Relaxed structures from a DFT study of these cases:
- tricarbonyl(trimethylenemethane)ruthenium adsorbed on a full inhibitor layer of 2,2,6,6-tetramethyl-3,5-heptanedione (enol) (bound by Hthd → C11H19O2* + ½ H2; 1.3 per nm²) on bare Cu(111)
- the reaction Ru(tmm)(CO)3 → Ru(tmm)(CO)2* + CO* (Ru(tmm)(CO)3 = tricarbonyl(trimethylenemethane)ruthenium) at a full inhibitor layer of 2,2,6,6-tetramethyl-3,5-heptanedione (enol) (bound by Hthd → C11H19O2* + ½ H2; 1.3 per nm²) on bare Cu(111)
- the reaction Ru(tmm)(CO)3 → Ru(CO)3* + tmm* (Ru(tmm)(CO)3 = tricarbonyl(trimethylenemethane)ruthenium) at a full inhibitor layer of 2,2,6,6-tetramethyl-3,5-heptanedione (enol) (bound by Hthd → C11H19O2* + ½ H2; 1.3 per nm²) on bare Cu(111)
- the reaction [C11H19O2]* + Ru(tmm)(CO)3 → [C11H19O2]Ru(tmm)(CO)2* + CO (Ru(tmm)(CO)3 = tricarbonyl(trimethylenemethane)ruthenium) at a full inhibitor layer of 2,2,6,6-tetramethyl-3,5-heptanedione (enol) (bound by Hthd → C11H19O2* + ½ H2; 1.3 per nm²) on bare Cu(111)
- tricarbonyl(trimethylenemethane)ruthenium adsorbed on a full inhibitor layer of 2,2,6,6-tetramethyl-3,5-heptanedione (enol) (bound by Hthd → C11H19O2* + ½ H2; 1.3 per nm²), less one molecule per cell, on bare Cu(111)
- the reaction Ru(tmm)(CO)3 → Ru(tmm)(CO)2* + CO* (Ru(tmm)(CO)3 = tricarbonyl(trimethylenemethane)ruthenium) at a full inhibitor layer of 2,2,6,6-tetramethyl-3,5-heptanedione (enol) (bound by Hthd → C11H19O2* + ½ H2; 1.3 per nm²), less one molecule per cell, on bare Cu(111)

They can include metastable forms and reference structures, such as a clean host or a free molecule. Learned potentials proposed many of the starting structures, and made any amorphous part.

A slab (C11Cu108H19O2), relaxed in r2SCAN+rVV10 with the first 54 atoms held:
140
Lattice="13.0813 0 0 -6.5407 11.3288 0 0 0 25" pbc="T T F"
Cu 2.907 0 6
Cu 7.267 0 6
Cu 11.628 0 6
Cu 0.727 1.259 6
Cu 5.087 1.259 6
Cu 9.448 1.259 6
Cu -1.454 2.518 6
Cu 2.907 2.518 6
Cu 7.267 2.518 6
Cu 0.727 3.776 6
Cu 5.087 3.776 6
Cu 9.448 3.776 6
Cu -1.454 5.035 6
Cu 2.907 5.035 6
Cu 7.267 5.035 6
Cu -3.634 6.294 6
Cu 0.727 6.294 6
Cu 5.087 6.294 6
Cu -1.454 7.553 6
Cu 2.907 7.553 6
Cu 7.267 7.553 6
Cu -3.634 8.811 6
Cu 0.727 8.811 6
Cu 5.087 8.811 6
Cu -5.814 10.07 6
Cu -1.453 10.07 6
Cu 2.907 10.07 6
Cu 1.454 0 8.056
Cu 5.814 0 8.056
Cu 10.174 0 8.056
Cu -0.727 1.259 8.056
Cu 3.634 1.259 8.056
Cu 7.994 1.259 8.056
Cu 1.454 2.518 8.056
Cu 5.814 2.518 8.056
Cu 10.174 2.518 8.056
Cu -0.727 3.776 8.056
Cu 3.634 3.776 8.056
Cu 7.994 3.776 8.056
Cu -2.907 5.035 8.056
Cu 1.454 5.035 8.056
Cu 5.814 5.035 8.056
Cu -0.727 6.294 8.056
Cu 3.634 6.294 8.056
Cu 7.994 6.294 8.056
Cu -2.907 7.553 8.056
Cu 1.454 7.553 8.056
Cu 5.814 7.553 8.056
Cu -5.087 8.811 8.056
Cu -0.727 8.811 8.056
Cu 3.634 8.811 8.056
Cu -2.907 10.07 8.056
Cu 1.454 10.07 8.056
Cu 5.814 10.07 8.056
Cu 2.171 1.243 10.089
Cu 10.895 1.243 10.092
Cu 6.537 1.252 10.107
Cu -0.005 2.505 10.094
Cu 4.361 2.512 10.107
Cu 8.71 2.51 10.122
Cu 2.173 3.764 10.09
Cu 6.54 3.767 10.132
Cu 10.887 3.762 10.107
Cu 0.002 5.024 10.087
Cu 4.359 5.015 10.111
Cu 8.708 5.019 10.134
Cu -2.198 6.277 10.108
Cu 2.178 6.287 10.09
Cu 6.539 6.269 10.118
Cu -0.004 7.54 10.09
Cu 4.35 7.549 10.087
Cu 8.716 7.53 10.113
Cu -2.189 8.8 10.09
Cu 2.171 8.802 10.097
Cu 6.527 8.805 10.087
Cu -4.376 10.055 10.091
Cu -0.01 10.056 10.093
Cu 4.35 10.062 10.099
Cu -2.194 11.309 10.087
Cu 2.173 11.314 10.091
Cu 6.531 11.319 10.097
Cu 0.714 1.236 12.137
Cu 5.056 1.202 12.103
Cu 9.454 1.209 12.138
Cu 2.87 2.488 12.119
Cu 11.636 2.48 12.131
Cu 0.721 3.752 12.134
Cu -1.417 5.014 12.1
Cu 2.875 5.026 12.126
Cu 0.727 6.282 12.131
Cu 5.044 6.317 12.118
Cu 2.888 7.543 12.138
Cu -1.442 7.551 12.12
Cu 7.235 7.581 12.12
Cu -3.644 8.816 12.129
Cu 0.719 8.793 12.138
Cu 5.067 8.808 12.139
Cu -1.464 10.045 12.136
Cu 2.896 10.046 12.14
Cu 7.253 10.061 12.139
Cu -3.655 11.305 12.133
Cu 0.721 11.286 12.132
Cu 5.079 11.306 12.14
Cu 7.275 2.446 12.163
Cu 9.475 3.709 12.163
Cu 5.013 3.757 12.171
Cu 7.226 5.078 12.186
Cu -3.613 6.33 12.177
O 6.438 3.695 13.761
O 8.871 5.027 13.759
H -1.674 5.221 14.335
H 4.937 1.648 14.354
H 3.907 3.947 14.51
H -3.093 7.303 14.523
C 6.581 3.72 15.041
C 8.775 4.917 15.04
C 5.195 1.696 15.419
C -1.851 5.003 15.396
H -1.802 3.92 15.53
H 6.079 1.076 15.581
C 4.174 3.985 15.571
C -3.24 7.086 15.585
C 7.708 4.265 15.663
H 4.319 5.032 15.846
C 5.428 3.146 15.864
C -3.197 5.575 15.86
H -4.196 7.521 15.89
H 4.358 1.265 15.974
H -1.036 5.465 15.959
H 3.327 3.589 16.136
H -2.439 7.584 16.137
H 7.732 4.222 16.736
C 5.693 3.163 17.37
C 9.743 5.341 17.365
H 6.572 2.573 17.635
H 9.769 4.279 17.615
H 5.823 4.179 17.748
H 8.822 5.774 17.759
H 4.834 2.728 17.883
H -2.503 5.824 17.875

A slab (C11Cu108H19O2), relaxed in r2SCAN+rVV10 with the first 54 atoms held:
140
Lattice="13.0813 0 0 -6.5407 11.3288 0 0 0 25" pbc="T T F"
Cu 2.907 0 6
Cu 7.267 0 6
Cu 11.628 0 6
Cu 0.727 1.259 6
Cu 5.087 1.259 6
Cu 9.448 1.259 6
Cu -1.454 2.518 6
Cu 2.907 2.518 6
Cu 7.267 2.518 6
Cu 0.727 3.776 6
Cu 5.087 3.776 6
Cu 9.448 3.776 6
Cu -1.454 5.035 6
Cu 2.907 5.035 6
Cu 7.267 5.035 6
Cu -3.634 6.294 6
Cu 0.727 6.294 6
Cu 5.087 6.294 6
Cu -1.454 7.553 6
Cu 2.907 7.553 6
Cu 7.267 7.553 6
Cu -3.634 8.811 6
Cu 0.727 8.811 6
Cu 5.087 8.811 6
Cu -5.814 10.07 6
Cu -1.453 10.07 6
Cu 2.907 10.07 6
Cu 1.454 0 8.056
Cu 5.814 0 8.056
Cu 10.174 0 8.056
Cu -0.727 1.259 8.056
Cu 3.634 1.259 8.056
Cu 7.994 1.259 8.056
Cu 1.454 2.518 8.056
Cu 5.814 2.518 8.056
Cu 10.174 2.518 8.056
Cu -0.727 3.776 8.056
Cu 3.634 3.776 8.056
Cu 7.994 3.776 8.056
Cu -2.907 5.035 8.056
Cu 1.454 5.035 8.056
Cu 5.814 5.035 8.056
Cu -0.727 6.294 8.056
Cu 3.634 6.294 8.056
Cu 7.994 6.294 8.056
Cu -2.907 7.553 8.056
Cu 1.454 7.553 8.056
Cu 5.814 7.553 8.056
Cu -5.087 8.811 8.056
Cu -0.727 8.811 8.056
Cu 3.634 8.811 8.056
Cu -2.907 10.07 8.056
Cu 1.454 10.07 8.056
Cu 5.814 10.07 8.056
Cu 2.172 1.243 10.089
Cu 10.895 1.242 10.091
Cu 6.537 1.251 10.106
Cu -0.005 2.504 10.093
Cu 4.362 2.512 10.107
Cu 8.711 2.51 10.122
Cu 2.173 3.764 10.09
Cu 6.54 3.767 10.131
Cu 10.888 3.762 10.106
Cu 0.001 5.024 10.087
Cu 4.359 5.016 10.111
Cu 8.708 5.019 10.134
Cu -2.198 6.277 10.107
Cu 2.178 6.286 10.091
Cu 6.539 6.269 10.12
Cu -0.004 7.539 10.09
Cu 4.35 7.548 10.086
Cu 8.716 7.53 10.113
Cu -2.19 8.799 10.09
Cu 2.171 8.802 10.097
Cu 6.527 8.804 10.087
Cu -4.376 10.055 10.091
Cu -0.01 10.055 10.093
Cu 4.349 10.061 10.098
Cu -2.194 11.309 10.087
Cu 2.173 11.313 10.092
Cu 6.531 11.318 10.097
Cu 0.715 1.234 12.137
Cu 5.056 1.201 12.104
Cu 9.454 1.208 12.139
Cu 2.87 2.488 12.119
Cu 11.637 2.478 12.13
Cu 0.723 3.751 12.133
Cu -1.416 5.013 12.1
Cu 2.876 5.026 12.127
Cu 0.727 6.281 12.134
Cu 5.044 6.316 12.116
Cu 2.889 7.541 12.138
Cu -1.442 7.55 12.121
Cu 7.235 7.579 12.123
Cu -3.644 8.817 12.131
Cu 0.72 8.792 12.138
Cu 5.067 8.807 12.139
Cu -1.463 10.044 12.134
Cu 2.895 10.045 12.14
Cu 7.253 10.061 12.138
Cu -3.655 11.305 12.133
Cu 0.72 11.284 12.132
Cu 5.08 11.305 12.139
Cu 7.274 2.444 12.162
Cu 9.477 3.708 12.161
Cu 5.011 3.757 12.169
Cu 7.227 5.072 12.189
Cu -3.615 6.333 12.176
O 6.461 3.695 13.756
O 8.906 5.008 13.756
H 4.88 1.686 14.319
H -1.632 5.23 14.331
H -3.066 7.289 14.531
H 3.957 4.023 14.563
C 6.615 3.703 15.036
C 8.811 4.898 15.037
H 6.092 1.053 15.449
C 5.202 1.684 15.369
C -1.814 4.984 15.385
H -1.769 3.897 15.492
C 4.227 3.986 15.624
C -3.199 7.065 15.594
C 7.742 4.247 15.658
C 5.471 3.113 15.86
C -3.158 5.551 15.857
H -4.146 7.503 15.917
H 4.397 1.231 15.953
H 4.39 5.01 15.969
H -1.001 5.429 15.963
H -2.386 7.553 16.136
H 3.376 3.567 16.167
H 7.767 4.199 16.731
C 5.766 3.07 17.361
C 9.787 5.305 17.361
H 6.649 2.466 17.584
H 9.808 4.24 17.602
H 5.908 4.069 17.777
H 8.869 5.739 17.763
H 4.917 2.617 17.875
H -2.455 5.779 17.872

A slab (C18Cu108H25O5Ru), relaxed in r2SCAN+rVV10 with the first 54 atoms held:
157
Lattice="13.0813 0 0 -6.5407 11.3288 0 0 0 25" pbc="T T F"
Cu 2.907 0 6
Cu 7.267 0 6
Cu 11.628 0 6
Cu 0.727 1.259 6
Cu 5.087 1.259 6
Cu 9.448 1.259 6
Cu -1.454 2.518 6
Cu 2.907 2.518 6
Cu 7.267 2.518 6
Cu 0.727 3.776 6
Cu 5.087 3.776 6
Cu 9.448 3.776 6
Cu -1.454 5.035 6
Cu 2.907 5.035 6
Cu 7.267 5.035 6
Cu -3.634 6.294 6
Cu 0.727 6.294 6
Cu 5.087 6.294 6
Cu -1.454 7.553 6
Cu 2.907 7.553 6
Cu 7.267 7.553 6
Cu -3.634 8.811 6
Cu 0.727 8.811 6
Cu 5.087 8.811 6
Cu -5.814 10.07 6
Cu -1.453 10.07 6
Cu 2.907 10.07 6
Cu 1.454 0 8.056
Cu 5.814 0 8.056
Cu 10.174 0 8.056
Cu -0.727 1.259 8.056
Cu 3.634 1.259 8.056
Cu 7.994 1.259 8.056
Cu 1.454 2.518 8.056
Cu 5.814 2.518 8.056
Cu 10.174 2.518 8.056
Cu -0.727 3.776 8.056
Cu 3.634 3.776 8.056
Cu 7.994 3.776 8.056
Cu -2.907 5.035 8.056
Cu 1.454 5.035 8.056
Cu 5.814 5.035 8.056
Cu -0.727 6.294 8.056
Cu 3.634 6.294 8.056
Cu 7.994 6.294 8.056
Cu -2.907 7.553 8.056
Cu 1.454 7.553 8.056
Cu 5.814 7.553 8.056
Cu -5.087 8.811 8.056
Cu -0.727 8.811 8.056
Cu 3.634 8.811 8.056
Cu -2.907 10.07 8.056
Cu 1.454 10.07 8.056
Cu 5.814 10.07 8.056
Cu 2.16 1.244 10.118
Cu 6.541 1.24 10.13
Cu 10.895 1.231 10.093
Cu 0.011 2.488 10.108
Cu 4.351 2.504 10.075
Cu 8.71 2.519 10.121
Cu 2.177 3.771 10.085
Cu 6.537 3.759 10.11
Cu 10.884 3.762 10.121
Cu -0.021 5.024 10.103
Cu 4.353 5.035 10.084
Cu 8.713 5.012 10.124
Cu -2.193 6.267 10.106
Cu 2.182 6.285 10.083
Cu 6.534 6.268 10.102
Cu 8.72 7.53 10.099
Cu -0.001 7.552 10.098
Cu 4.363 7.571 10.107
Cu -2.177 8.808 10.092
Cu 2.161 8.799 10.101
Cu 6.535 8.806 10.09
Cu -4.38 10.057 10.085
Cu -0.012 10.055 10.06
Cu 4.364 10.069 10.105
Cu -2.193 11.3 10.105
Cu 2.155 11.303 10.097
Cu 6.535 11.325 10.13
Cu 9.425 1.206 12.086
Cu 5.028 1.251 12.107
Cu 2.894 2.515 12.114
Cu 11.645 2.481 12.085
Cu 0.742 3.766 12.108
Cu 5.025 3.774 12.087
Cu 2.895 5.036 12.13
Cu 0.751 6.288 12.114
Cu 5.06 6.303 12.123
Cu -1.451 7.545 12.09
Cu 2.909 7.541 12.135
Cu 7.253 7.538 12.101
Cu -3.631 8.797 12.098
Cu 2.91 10.035 12.11
Cu 7.275 10.035 12.147
Cu -3.644 11.3 12.141
Cu 7.203 2.446 12.178
Cu 9.459 3.704 12.18
Cu -1.386 5.02 12.171
Cu 7.208 5.068 12.154
Cu 9.42 6.323 12.152
Cu 0.735 8.781 12.194
Cu 5.095 8.816 12.186
Cu -1.477 10.056 12.193
Cu 0.713 11.29 12.194
Cu 5.061 11.312 12.198
Cu 0.735 1.233 12.265
C -0.036 10.014 13.592
O 7.777 3.754 13.738
O -2.841 5.027 13.737
H 5.21 3.72 14.311
H -1.132 6.912 14.31
Ru 6.485 11.092 14.424
H 6.5 1.575 14.518
H -4.687 8.835 14.506
C 11.344 0.598 14.612
C 1.001 1.328 14.583
H -0.377 4.488 14.558
H 5.993 8.173 14.572
O -0.033 10.006 14.763
O 10.37 1.087 15.006
O 1.635 2.184 15.043
C 7.853 3.893 15.019
C 10.086 5.016 15.019
C -4.93 9.676 15.148
C 5.808 9.034 15.205
C 5.397 3.936 15.372
C -1.428 6.923 15.366
H 5.403 5.022 15.498
H -2.253 7.631 15.482
C 6.671 1.787 15.578
C -0.651 4.543 15.617
C 8.931 4.53 15.637
H -4.086 10.217 15.56
H 4.829 9.079 15.668
C 6.711 3.298 15.841
C -1.815 5.519 15.848
H 7.602 1.301 15.874
H 4.557 3.52 15.933
H -0.573 7.292 15.936
C 6.918 9.647 15.867
H -0.908 3.535 15.954
H 5.848 1.337 16.14
H 0.231 4.878 16.168
C 6.613 10.824 16.612
H 8.902 4.59 16.71
H 0.883 0.059 17.059
H 5.651 10.901 17.103
C 6.864 3.536 17.343
C -2.115 5.586 17.346
H 6.887 4.601 17.587
H -2.952 6.255 17.561
H 7.764 3.063 17.739
H -2.333 4.601 17.763
H 6.006 3.098 17.857
H -1.236 5.976 17.863

A slab (C18Cu108H25O5Ru), relaxed in r2SCAN+rVV10 with the first 54 atoms held:
157
Lattice="13.0813 0 0 -6.5407 11.3288 0 0 0 25" pbc="T T F"
Cu 2.907 0 6
Cu 7.267 0 6
Cu 11.628 0 6
Cu 0.727 1.259 6
Cu 5.087 1.259 6
Cu 9.448 1.259 6
Cu -1.454 2.518 6
Cu 2.907 2.518 6
Cu 7.267 2.518 6
Cu 0.727 3.776 6
Cu 5.087 3.776 6
Cu 9.448 3.776 6
Cu -1.454 5.035 6
Cu 2.907 5.035 6
Cu 7.267 5.035 6
Cu -3.634 6.294 6
Cu 0.727 6.294 6
Cu 5.087 6.294 6
Cu -1.454 7.553 6
Cu 2.907 7.553 6
Cu 7.267 7.553 6
Cu -3.634 8.811 6
Cu 0.727 8.811 6
Cu 5.087 8.811 6
Cu -5.814 10.07 6
Cu -1.453 10.07 6
Cu 2.907 10.07 6
Cu 1.454 0 8.056
Cu 5.814 0 8.056
Cu 10.174 0 8.056
Cu -0.727 1.259 8.056
Cu 3.634 1.259 8.056
Cu 7.994 1.259 8.056
Cu 1.454 2.518 8.056
Cu 5.814 2.518 8.056
Cu 10.174 2.518 8.056
Cu -0.727 3.776 8.056
Cu 3.634 3.776 8.056
Cu 7.994 3.776 8.056
Cu -2.907 5.035 8.056
Cu 1.454 5.035 8.056
Cu 5.814 5.035 8.056
Cu -0.727 6.294 8.056
Cu 3.634 6.294 8.056
Cu 7.994 6.294 8.056
Cu -2.907 7.553 8.056
Cu 1.454 7.553 8.056
Cu 5.814 7.553 8.056
Cu -5.087 8.811 8.056
Cu -0.727 8.811 8.056
Cu 3.634 8.811 8.056
Cu -2.907 10.07 8.056
Cu 1.454 10.07 8.056
Cu 5.814 10.07 8.056
Cu 2.156 1.244 10.113
Cu 10.895 1.233 10.089
Cu 6.536 1.252 10.117
Cu 0.01 2.486 10.107
Cu 4.35 2.501 10.075
Cu 8.709 2.518 10.122
Cu 2.178 3.771 10.084
Cu 6.537 3.76 10.11
Cu 10.884 3.764 10.12
Cu -0.021 5.022 10.104
Cu 4.352 5.032 10.084
Cu 8.713 5.013 10.122
Cu -2.195 6.269 10.105
Cu 2.182 6.287 10.086
Cu 6.533 6.266 10.101
Cu -0.004 7.54 10.086
Cu 8.716 7.523 10.098
Cu 4.364 7.567 10.107
Cu -2.181 8.81 10.105
Cu 2.175 8.797 10.084
Cu 6.531 8.805 10.089
Cu -4.376 10.055 10.088
Cu -0.03 10.052 10.112
Cu 4.36 10.066 10.109
Cu -2.196 11.298 10.109
Cu 2.17 11.307 10.079
Cu 6.532 11.324 10.128
Cu 9.427 1.206 12.085
Cu 5.044 1.255 12.107
Cu 2.892 2.511 12.108
Cu 11.643 2.481 12.081
Cu 0.744 3.758 12.107
Cu 5.026 3.77 12.09
Cu 2.895 5.033 12.129
Cu 0.754 6.283 12.116
Cu 5.058 6.298 12.119
Cu -1.433 7.539 12.089
Cu 2.91 7.542 12.136
Cu 7.246 7.535 12.1
Cu -3.65 8.78 12.091
Cu 0.744 8.778 12.121
Cu 2.884 10.035 12.117
Cu 7.267 10.03 12.139
Cu -3.666 11.308 12.129
Cu 0.729 11.298 12.12
Cu 7.21 2.449 12.179
Cu 9.461 3.703 12.176
Cu -1.384 5.016 12.169
Cu 7.211 5.066 12.152
Cu 9.422 6.315 12.154
Cu 5.087 8.819 12.197
Cu -1.465 10.051 12.226
Cu 5.051 11.31 12.191
Cu 0.725 1.229 12.271
O 7.781 3.781 13.747
O -2.838 5.055 13.748
C -1.449 10.21 14.04
H 5.219 3.719 14.286
H -1.195 6.976 14.367
Ru 6.47 11.05 14.423
H -0.359 4.547 14.495
H 5.984 8.114 14.53
H -4.687 8.812 14.509
C 11.345 0.587 14.611
C 1.003 1.271 14.599
H 6.548 1.593 14.572
O 10.387 1.104 15.01
C 7.854 3.933 15.026
C 10.1 5.021 15.029
O 1.655 2.111 15.062
C 5.782 8.973 15.164
C -4.955 9.634 15.165
O -1.446 10.291 15.182
C 5.389 3.972 15.341
H 5.386 5.062 15.432
C -1.444 6.926 15.434
C 6.679 1.839 15.631
C -0.613 4.549 15.56
C 8.94 4.551 15.648
H -2.278 7.606 15.624
H 4.794 9.008 15.61
H -4.13 10.172 15.619
C 6.701 3.359 15.848
H -0.847 3.524 15.856
H 4.544 3.569 15.904
C -1.788 5.493 15.858
C 6.876 9.583 15.853
H 7.607 1.375 15.974
H -0.573 7.284 15.989
H 0.275 4.873 16.108
H 5.843 1.405 16.181
C 6.551 10.75 16.609
H 8.911 4.607 16.72
H 5.577 10.815 17.08
H -5.732 11.308 17.084
C 6.827 3.641 17.346
C -2.053 5.483 17.365
H 6.853 4.711 17.558
H -2.878 6.145 17.637
H -2.269 4.478 17.733
H 7.718 3.175 17.773
H 5.959 3.22 17.856
H -1.159 5.839 17.88
